Relaxed structures from a DFT study of these cases:
- SrHfO3 (Pnma)
- perovskite SrHfO3; stress-free
- ilmenite-type SrHfO3; stress-free
- 4H hexagonal SrHfO3; stress-free
- defect-pyrochlore SrHfO3; stress-free

They can include metastable forms, forms that only their symmetry keeps from distorting, and reference structures, such as a clean host or a free molecule. Many lattices were held, and may come from another functional. Learned potentials proposed many of the starting structures, and made any amorphous part.

A crystal, started in the ilmenite structure (SrHfO3), relaxed in PBEsol with the lattice free:
{"group": "R-3", "cell": {"a": 5.629, "c": 15.946}, "sites": [["Hf", "6c", 0, 0, 0.1544], ["O", "18f", 0.0163, 0.6098, 0.4259], ["Sr", "6c", 0, 0, 0.3663]]}

A crystal, started in the ilmenite structure (SrHfO3), loosely relaxed in r2SCAN+rVV10 with the lattice free:
{"group": "R-3", "cell": {"a": 5.634, "c": 15.973}, "sites": [["Hf", "6c", 0, 0, 0.1545], ["O", "18f", 0.0157, 0.609, 0.4261], ["Sr", "6c", 0, 0, 0.3664]]}

A crystal, started in the ilmenite structure (SrHfO3), loosely relaxed in LDA with the lattice free:
{"group": "R-3", "cell": {"a": 5.586, "c": 15.745}, "sites": [["Hf", "6c", 0, 0, 0.1539], ["O", "18f", 0.0172, 0.6098, 0.4254], ["Sr", "6c", 0, 0, 0.3662]]}

A crystal, started in the hexagonal perovskite structure (SrHfO3), relaxed in PBEsol with the lattice free:
{"group": "P31c", "cell": {"a": 5.848, "c": 10.007}, "sites": [["Hf", "2b", "1/3", "2/3", 0.1159], ["Hf", "2b", "1/3", "2/3", 0.4052], ["O", "6c", 0.0029, 0.4112, 0.5149], ["O", "6c", 0.1021, 0.7249, 0.2655], ["Sr", "2a", 0, 0, 0.4164], ["Sr", "2b", "1/3", "2/3", 0.7347]]}

A crystal, started in the hexagonal perovskite structure (SrHfO3), loosely relaxed in r2SCAN+rVV10 with the lattice free:
{"group": "P31c", "cell": {"a": 5.852, "c": 9.989}, "sites": [["Hf", "2b", "1/3", "2/3", 0.1157], ["Hf", "2b", "1/3", "2/3", 0.4047], ["O", "6c", 0.0018, 0.4137, 0.5133], ["O", "6c", 0.1053, 0.7296, 0.2647], ["Sr", "2a", 0, 0, 0.4207], ["Sr", "2b", "1/3", "2/3", 0.7381]]}

A crystal, started in the hexagonal perovskite structure (SrHfO3), loosely relaxed in LDA with the lattice free:
{"group": "P31c", "cell": {"a": 5.794, "c": 9.92}, "sites": [["Hf", "2b", "1/3", "2/3", 0.1157], ["Hf", "2b", "1/3", "2/3", 0.4054], ["O", "6c", 0.0033, 0.409, 0.5151], ["O", "6c", 0.1012, 0.7247, 0.2654], ["Sr", "2a", 0, 0, 0.4165], ["Sr", "2b", "1/3", "2/3", 0.7342]]}

A crystal, started in the pyrochlore structure (SrHfO3), relaxed in PBEsol with the lattice free:
{"group": "Fd-3m", "origin": 2, "cell": {"a": 10.623}, "sites": [["Hf", "16c", 0, 0, 0], ["O", "48f", 0.0852, 0.375, 0.375], ["Sr", "16d", 0, 0, 0.5]]}

A crystal, started in the pyrochlore structure (SrHfO3), loosely relaxed in r2SCAN+rVV10 with the lattice free:
{"group": "Fd-3m", "origin": 2, "cell": {"a": 10.638}, "sites": [["Hf", "16c", 0, 0, 0], ["O", "48f", 0.0843, 0.375, 0.375], ["Sr", "16d", 0, 0, 0.5]]}

A crystal, started in the pyrochlore structure (SrHfO3), loosely relaxed in LDA with the lattice free:
{"group": "Fd-3m", "origin": 2, "cell": {"a": 10.53}, "sites": [["Hf", "16c", 0, 0, 0], ["O", "48f", 0.0859, 0.375, 0.375], ["Sr", "16d", 0, 0, 0.5]]}
